Relaxed surfaces of Mn3Ir2Al (Fd-3m)

Miller indices refer to the conventional cell with roughly a = 11.2 Å. A slab's termination, or an adsorbate's site, needn't be the most stable one. Unless it was free, the lattice is the bulk crystal's, which may come from another functional.

A (111) slab (16 Al, 32 Ir and 48 Mn atoms, net moment 0.5 μB), relaxed in r2SCAN:
96
Lattice="8.0135 0 0 -0.1738 13.9787 0 0 0 27.523" pbc="T T F"
Al 1.916 5.817 7.183
Mn 5.993 1.43 7.825
Mn 4.26 4.468 7.782
Mn 7.606 4.451 7.79
Mn 1.894 8.523 7.78
Mn 0.088 11.52 7.822
Mn 3.6 11.499 7.837
Ir 1.933 4.099 8.998
Ir 0.427 6.673 8.996
Ir 3.341 6.654 9.029
Ir 5.853 11.144 9.079
Ir 4.394 13.634 9.083
Ir 7.221 13.613 9.098
Mn 0.392 2.04 9.312
Mn 5.907 6.317 9.314
Mn 4.315 9.077 9.329
Mn 1.823 13.318 9.325
Mn 3.46 2.009 9.388
Ir 5.926 3.452 9.388
Mn 7.369 9.028 9.384
Ir 1.832 10.48 9.376
Al 5.98 1.16 10.539
Al 3.921 4.658 10.49
Al 7.947 4.654 10.493
Al 1.885 8.136 10.488
Al 3.827 11.631 10.539
Al 7.86 11.632 10.534
Ir 1.93 5.827 11.418
Mn 0.471 0.276 11.543
Ir 5.842 12.805 11.45
Mn 3.567 0.229 11.639
Mn 1.949 3.002 11.637
Mn 7.492 7.221 11.638
Mn 4.387 7.261 11.564
Mn 5.865 9.992 11.639
Ir 7.417 2.645 11.893
Ir 4.521 2.663 11.878
Ir 5.926 5.173 11.883
Ir 0.442 9.631 11.879
Ir 3.311 9.615 11.899
Ir 1.827 12.162 11.91
Mn 5.903 0.659 13.306
Mn 3.467 4.839 13.295
Mn 0.366 4.924 13.303
Mn 1.815 7.644 13.302
Mn 7.377 11.809 13.314
Mn 4.299 11.891 13.315
Al 5.969 3.502 13.754
Al 1.871 10.477 13.769
Mn 3.541 2.088 14.208
Mn 0.463 2.169 14.209
Mn 6.024 6.335 14.221
Mn 4.373 9.14 14.228
Mn 7.474 9.055 14.22
Mn 1.937 13.32 14.217
Ir 6.012 1.816 15.613
Ir 7.397 4.348 15.644
Ir 4.529 4.363 15.624
Ir 1.913 8.806 15.64
Ir 0.423 11.333 15.63
Ir 3.319 11.316 15.645
Mn 1.975 3.986 15.884
Mn 0.347 6.758 15.885
Mn 5.89 10.977 15.886
Mn 4.273 13.75 15.884
Mn 3.453 6.718 15.959
Mn 7.369 13.702 15.98
Ir 1.998 1.174 16.073
Ir 5.91 8.152 16.105
Al -0.02 2.346 16.989
Al 4.013 2.348 16.984
Al 5.955 5.843 17.036
Al -0.107 9.325 17.03
Al 3.919 9.321 17.033
Al 1.86 12.819 16.984
Ir 6.008 3.499 18.147
Mn 0.47 4.951 18.139
Ir 1.914 10.526 18.135
Mn 4.379 11.969 18.135
Mn 6.016 0.66 18.198
Mn 3.525 4.902 18.194
Mn 1.932 7.662 18.209
Mn 7.448 11.939 18.211
Ir 3.446 0.345 18.44
Ir 0.618 0.365 18.425
Ir 1.986 2.835 18.444
Ir 4.499 7.324 18.494
Ir 7.412 7.306 18.527
Ir 5.907 9.88 18.525
Mn 4.24 2.48 19.687
Mn 7.752 2.459 19.701
Mn 5.946 5.456 19.743
Mn 0.234 9.528 19.733
Mn 3.58 9.51 19.741
Mn 1.847 12.549 19.698
Al 5.924 8.162 20.34

A (111) slab (8 Al, 16 Ir and 24 Mn atoms, net moment 0.3 μB), relaxed in r2SCAN with the first 20 atoms held:
48
Lattice="8.0135 0 0 -3.9199 6.9894 0 0 0 27.0433" pbc="T T F"
Ir -1.924 5.82 11.443
Mn 4.442 0.227 11.625
Mn 7.577 0.256 11.565
Mn 6.069 3.004 11.625
Ir 0.599 2.625 11.896
Ir 3.499 2.644 11.882
Ir 2.098 5.183 11.896
Mn 2.096 0.675 13.282
Mn 4.531 4.831 13.282
Mn -0.348 4.897 13.274
Al 2.047 3.495 13.762
Mn 4.442 2.092 14.249
Mn -0.437 2.159 14.241
Mn 1.997 6.315 14.241
Ir 1.996 1.806 15.628
Ir 0.595 4.345 15.642
Ir 3.495 4.365 15.628
Mn -1.975 3.985 15.898
Mn -0.348 6.763 15.898
Mn -3.483 6.733 15.958
Al -1.907 5.811 7.181
Mn 2.033 1.525 7.788
Mn 0.417 4.449 7.792
Mn 3.758 4.47 7.788
Ir -1.926 4.103 9.005
Ir -3.325 6.641 9.034
Ir -0.427 6.662 9.005
Mn -0.38 2.057 9.321
Mn 2.114 6.314 9.321
Mn 4.569 2.017 9.389
Ir 2.093 3.468 9.406
Al 2.043 1.138 10.499
Al 0.075 4.65 10.501
Al 4.1 4.651 10.499
Ir 6.013 1.172 16.087
Al 0.018 2.356 17.013
Al 3.992 2.356 17.008
Al 2.048 5.821 17.013
Mn 1.992 0.662 18.209
Ir 1.999 3.522 18.17
Mn 4.491 4.928 18.209
Mn -0.466 4.967 18.153
Ir 7.401 0.359 18.431
Ir 4.556 0.347 18.46
Ir 6.02 2.845 18.46
Mn 0.254 2.463 19.713
Mn 3.767 2.487 19.701
Mn 2.07 5.563 19.713

A (100) slab (8 Al, 16 Ir and 24 Mn atoms, net moment 0.7 μB), relaxed in r2SCAN with the first 19 atoms held:
48
Lattice="8.0135 0 0 0 8.0999 0 0 0 25.1181" pbc="T T F"
Ir 3.499 0 10.44
Ir 0.599 0 10.464
Al 2.047 2.025 10.836
Al 2.047 6.075 10.836
Ir 0.595 4.05 11.232
Ir 3.495 4.05 11.208
Mn 6.039 4.05 11.674
Mn 7.577 1.642 12.203
Mn 7.577 6.458 12.203
Mn 4.442 1.61 12.262
Mn 4.442 6.49 12.262
Mn 2.096 0 12.856
Ir 1.996 2.567 13.293
Ir 1.996 5.533 13.293
Al 0 4.05 13.684
Al 4.007 4.05 13.684
Ir 6.017 2.567 14.075
Ir 6.017 5.533 14.075
Mn 5.917 0 14.512
Mn 6.282 4.05 7.552
Ir 6.074 1.467 7.704
Ir 6.074 6.633 7.704
Al 4.047 0 7.929
Al 0.07 0 7.958
Ir 2.066 1.477 8.476
Ir 2.066 6.623 8.476
Mn 2.007 4.05 8.867
Mn 7.689 2.413 9.397
Mn 7.689 5.687 9.397
Mn 4.525 2.366 9.495
Mn 4.525 5.734 9.495
Mn 6.067 0 9.999
Mn 0.378 1.584 15.043
Mn 3.615 1.575 15.002
Mn 0.378 6.515 15.043
Mn 3.615 6.525 15.002
Mn 1.964 4.05 15.659
Ir 4.518 4.05 16.147
Ir 7.413 4.05 16.169
Al 5.942 2.049 16.648
Al 5.942 6.051 16.648
Mn 1.94 0 16.892
Ir 4.513 0 16.865
Ir 7.398 0 16.873
Mn 3.286 2.294 17.542
Mn 3.286 5.806 17.542
Mn 0.475 2.291 17.653
Mn 0.475 5.809 17.653

A (110) slab (12 Al, 24 Ir and 36 Mn atoms, net moment 1.6 μB), relaxed in r2SCAN with the first 24 atoms held:
72
Lattice="8.0135 0 0 -0.1738 11.3928 0 0 0 24.9874" pbc="T T F"
Ir 6.017 0.391 11.21
Ir 1.822 11.002 11.21
Mn 0.348 4.274 11.337
Mn 7.492 7.119 11.337
Mn 3.483 4.215 11.369
Mn 4.357 7.178 11.369
Al 5.967 2.848 11.752
Al 1.873 8.545 11.752
Mn 0.437 1.481 12.136
Mn 7.403 9.912 12.136
Mn 3.572 1.423 12.168
Mn 4.268 9.97 12.168
Ir 5.916 5.306 12.295
Ir 1.924 6.087 12.295
Mn 5.917 0.828 13.777
Ir 4.515 3.244 13.777
Ir 7.415 3.22 13.777
Mn 1.945 3.686 13.777
Al -0.087 5.696 13.777
Al 3.92 5.696 13.777
Mn 5.895 7.706 13.777
Ir 3.325 8.148 13.777
Ir 0.425 8.172 13.777
Mn 1.923 10.565 13.777
Ir 5.931 5.282 7.337
Ir 1.909 6.11 7.337
Mn 3.597 1.385 7.431
Mn 4.242 10.007 7.431
Mn 0.391 1.406 7.452
Mn 7.449 9.987 7.452
Al 5.964 2.891 7.652
Al 1.876 8.501 7.652
Ir 6.014 0.432 8.191
Mn 0.309 4.348 8.186
Mn 3.55 4.349 8.226
Mn 4.29 7.044 8.226
Mn 7.531 7.045 8.186
Ir 1.826 10.961 8.191
Ir 4.522 2.462 9.71
Ir 7.402 2.457 9.708
Ir 0.437 8.935 9.708
Ir 3.318 8.931 9.71
Al 0 0 9.782
Al 4.007 0 9.778
Mn 1.969 2.034 9.753
Mn 5.961 4.907 9.774
Mn 1.879 6.486 9.774
Mn 5.871 9.359 9.753
Mn 3.536 1.412 15.331
Ir 5.91 5.302 15.303
Ir 1.93 6.091 15.303
Mn 4.304 9.981 15.331
Mn 0.464 1.482 15.386
Mn 7.375 9.911 15.386
Al 5.973 2.782 15.738
Al 1.867 8.611 15.738
Mn 0.376 4.244 16.203
Mn 3.462 4.171 16.171
Mn 7.463 7.149 16.203
Mn 4.377 7.222 16.171
Ir 6.013 0.369 16.429
Ir 1.827 11.023 16.429
Mn 1.972 2.099 17.64
Mn 5.867 9.294 17.64
Ir 7.401 2.439 17.726
Ir 4.567 2.452 17.711
Ir 3.272 8.941 17.711
Ir 0.439 8.954 17.726
Al 0 0 17.813
Al 4.007 0 17.782
Mn 5.991 4.655 17.759
Mn 1.849 6.738 17.759

A (311) slab (12 Al, 24 Ir and 36 Mn atoms, net moment 0.9 μB), relaxed in r2SCAN with the first 26 atoms held:
72
Lattice="8.0135 0 0 -3.9199 13.419 0 0 0 24.5346" pbc="T T F"
Mn 2.119 10.605 10.498
Al -1.873 12.795 10.598
Mn 6.069 1.565 10.699
Ir 0.599 1.367 11.121
Ir 3.499 1.377 11.099
Mn -0.348 4.024 11.203
Mn 4.531 3.97 11.243
Mn 1.997 5.734 11.348
Ir -1.924 8.576 11.334
Ir 2.098 8.244 12.042
Mn 3.657 12.561 11.999
Mn 0.522 12.566 12.066
Al 2.047 3.043 12.318
Al 0.087 9.752 12.318
Al 4.094 9.752 12.318
Mn -0.348 6.939 12.57
Mn 4.531 6.943 12.637
Ir -1.924 11.26 12.593
Mn 2.096 0.351 13.287
Ir 2.098 10.928 13.301
Mn -0.437 2.115 13.393
Mn 4.442 2.061 13.432
Ir 0.595 4.708 13.536
Ir 3.495 4.718 13.514
Mn 6.039 4.52 13.936
Al 2.047 6.709 14.037
Al 6.108 5.489 7.276
Mn 2.15 7.39 7.642
Ir -0.401 7.425 7.755
Ir 4.685 7.443 7.761
Mn 3.627 9.806 7.948
Ir 6.056 1.313 8.01
Mn 0.788 9.754 8.023
Mn -1.882 11.839 8.055
Ir 2.086 0.854 8.687
Al 0.112 2.391 8.81
Al 4.024 2.429 8.808
Mn 0.475 5.233 8.752
Mn 3.711 5.287 8.823
Al -1.862 9.069 8.857
Ir 6.088 3.865 9.062
Mn 3.727 13.068 9.136
Mn 0.642 13.052 9.227
Ir 2.069 3.566 9.863
Mn -1.852 6.381 9.957
Ir -0.424 10.78 10.026
Ir 4.681 10.779 10.042
Mn 0.481 8.046 10.084
Mn 3.715 8.038 10.063
Mn -1.957 8.932 14.163
Mn -0.307 11.481 14.549
Ir 0.585 8.717 14.612
Ir 3.51 8.718 14.599
Mn 4.467 11.486 14.572
Mn 2.027 13.133 14.724
Ir 2.032 2.514 14.787
Mn -0.465 6.447 15.416
Ir 6.022 2.199 15.488
Mn 4.466 6.431 15.504
Mn 0.334 0.839 15.806
Al 0.062 3.664 15.817
Al 3.996 3.703 15.808
Al 2.036 10.421 15.757
Mn 3.678 0.895 15.888
Ir 2.011 5.236 15.95
Ir 6.049 4.747 16.636
Mn 2.046 7.671 16.574
Mn -0.603 9.836 16.608
Mn 4.548 9.799 16.677
Ir 0.635 12.124 16.818
Ir 3.426 12.123 16.816
Mn -1.977 12.184 16.951

A (331) slab (16 Al, 32 Ir and 48 Mn atoms, net moment 2.1 μB), relaxed in r2SCAN with the first 41 atoms held:
96
Lattice="8.0135 0 0 3.7461 17.5625 0 0 0 24.6768" pbc="T T F"
Mn 8.277 12.148 10.514
Ir 4.519 1.475 10.569
Ir 7.419 1.452 10.574
Mn 3.398 12.099 10.559
Mn 1.975 1.022 10.676
Mn 4.357 6.429 11.082
Mn 7.492 6.364 11.064
Al 1.873 7.847 11.14
Al 3.746 16.629 11.14
Al 7.753 16.629 11.14
Mn 4.268 9.33 11.215
Mn 7.403 9.266 11.197
Mn 9.785 14.673 11.603
Mn 8.362 3.596 11.72
Ir 4.341 14.243 11.705
Ir 7.241 14.219 11.711
Mn 3.483 3.546 11.765
Ir 1.924 5.581 12.234
Mn 5.743 11.891 12.262
Ir 5.916 4.821 12.414
Al 5.967 2.304 12.453
Ir 9.763 17.351 12.492
Mn 9.936 10.28 12.644
Ir 5.742 16.59 12.672
Mn 0.437 1.063 13.141
Mn 3.572 1.013 13.186
Ir 3.325 7.929 13.201
Ir 8.439 7.952 13.196
Mn 5.895 7.499 13.303
Mn 3.398 12.841 13.691
Mn 8.277 12.906 13.709
Al 3.92 5.543 13.767
Al 7.927 5.543 13.767
Al 5.793 14.324 13.767
Mn 11.323 15.743 13.825
Mn 8.188 15.807 13.842
Mn 1.945 3.587 14.23
Ir 7.415 3.133 14.338
Ir 4.515 3.157 14.332
Mn 4.268 10.073 14.347
Mn 7.403 10.023 14.392
Al 1.918 6.975 7.184
Ir 9.852 9.46 7.317
Ir 1.911 4.547 7.421
Mn 5.825 14.67 7.503
Ir 5.921 3.676 7.606
Mn 9.823 12.075 8.05
Ir 4.396 12.585 8.049
Mn 4.281 5.591 8.147
Mn 7.549 5.576 8.072
Ir 7.241 12.568 8.056
Al 7.812 10.144 8.449
Al 5.973 1.429 8.476
Al 3.857 10.163 8.464
Mn 7.401 17.445 8.547
Mn 8.352 2.944 8.632
Mn 4.091 17.471 8.565
Mn 3.522 2.965 8.691
Ir 3.311 7.787 9.098
Ir 8.428 7.783 9.066
Mn 5.866 8.088 9.128
Mn 8.26 14.645 9.126
Mn 3.267 14.582 9.158
Ir 9.765 16.705 9.551
Mn 1.862 5.413 9.707
Ir 5.747 15.914 9.707
Ir 5.84 10.811 9.786
Al 5.803 13.337 9.899
Mn 5.97 3.848 10.058
Ir 9.825 10.117 10.054
Mn 5.949 0.789 14.814
Ir 5.849 12.066 14.926
Al 9.879 8.84 15
Ir 9.848 11.371 15.138
Ir 1.921 6.278 15.224
Mn 5.808 16.745 15.291
Ir 5.914 5.477 15.355
Mn 4.403 7.594 15.745
Mn 7.435 7.531 15.786
Mn 9.823 14.043 15.791
Ir 7.197 14.432 15.808
Ir 4.424 14.455 15.801
Mn 3.595 1.568 16.166
Mn 8.354 1.622 16.177
Mn 3.574 4.712 16.344
Al 5.946 3.204 16.431
Mn 8.275 4.742 16.36
Al 3.849 12.071 16.374
Al 7.839 12.066 16.387
Mn 8.362 16.503 16.646
Mn 11.183 16.497 16.625
Mn 5.866 9.976 16.708
Ir 3.282 9.646 16.838
Ir 8.443 9.658 16.85
Ir 6.004 0.944 17.286
Mn 1.851 7.559 17.41

A (210) slab (16 Al, 32 Ir and 48 Mn atoms, net moment 1 μB), relaxed in r2SCAN with the first 36 atoms held:
96
Lattice="11.3941 0 0 -5.5137 12.6829 0 0 0 24.4254" pbc="T T F"
Ir 2.529 4.569 10.404
Mn 4.39 9.009 10.606
Ir 5.459 11.617 10.738
Mn 4.898 3.115 10.894
Mn 9.414 3.194 10.867
Ir -0.299 7.474 10.99
Mn -1.352 10.091 11.085
Ir 2.461 1.821 11.33
Mn 1.597 9.22 11.378
Al 0 1.293 11.508
Al -2.757 7.635 11.508
Mn 4.284 6.049 11.638
Ir 8.933 0.765 11.686
Mn 7.233 5.179 11.931
Ir 6.179 7.795 12.026
Mn -3.534 12.076 12.148
Mn 0.982 12.154 12.122
Ir 0.421 3.652 12.277
Mn 1.49 6.261 12.409
Ir 3.351 10.701 12.612
Mn -1.368 5.478 12.673
Al 2.879 3.838 12.787
Al 5.819 10.18 12.787
Mn 7.126 2.199 12.901
Ir -3.107 9.659 12.963
Mn 4.268 1.416 13.165
Ir 5.337 4.024 13.297
Mn 3.779 8.283 13.426
Mn -0.738 8.205 13.452
Ir 5.459 12.564 13.548
Mn 9.92 2.498 13.643
Mn 1.474 1.627 13.937
Ir 8.219 6.911 13.888
Al 8.515 0.042 14.066
Al 5.758 6.383 14.066
Mn -1.352 11.139 14.196
Ir 6.23 6.202 7.348
Ir 3.378 0.52 7.603
Al -2.743 6.372 7.615
Mn 7.034 8.638 7.588
Al 5.765 0.064 7.754
Mn 1.425 4.693 7.968
Mn 4.349 7.773 7.953
Ir 2.649 12.076 8.013
Mn -1.369 3.955 8.168
Ir -0.349 6.426 8.287
Mn 4.924 10.628 8.399
Ir 5.282 2.426 8.483
Mn -1.869 10.857 8.49
Mn 4.424 4.959 8.705
Al 0.153 8.832 8.842
Ir 2.636 9.462 8.794
Al 2.877 2.509 8.935
Mn 7.117 4.197 8.918
Mn 9.929 0.92 9.088
Ir -2.324 8.375 9.1
Mn 1.513 0.098 9.387
Ir 0.426 2.679 9.431
Mn 2.07 7.014 9.594
Ir 0.528 11.165 9.645
Mn 6.593 6.963 9.679
Mn 7.204 1.255 9.751
Ir -2.413 5.613 10.024
Mn 4.337 0.417 10.165
Al 0.052 5.082 10.295
Mn -4.151 9.788 10.342
Al 2.961 11.443 10.291
Ir 3.303 5.847 14.247
Mn 1.527 10.279 14.395
Mn 0.862 4.597 14.594
Ir 6.035 0.26 14.68
Mn 7.724 4.454 14.76
Ir 6.215 8.768 14.904
Mn -4.088 11.426 14.876
Ir 3.27 3.109 15.168
Mn 4.376 10.562 15.242
Al 5.737 2.624 15.423
Mn 1.451 7.226 15.394
Al -2.674 8.935 15.376
Ir 8.197 1.998 15.522
Mn -1.295 6.496 15.621
Mn 3.583 0.651 15.846
Mn 10.438 0.693 15.946
Ir -0.241 9.078 15.872
Ir 5.315 5.054 16.034
Mn 4.253 7.573 16.12
Mn -1.417 3.655 16.337
Mn 7.167 6.732 16.364
Ir 2.572 11.976 16.363
Al 0.125 11.429 16.613
Mn 1.308 2.828 16.737
Al 2.911 5.118 16.673
Ir -2.349 10.968 16.698
Mn 2.166 9.534 16.907
Ir 0.479 5.257 16.956
Mn 6.678 10.022 17.049
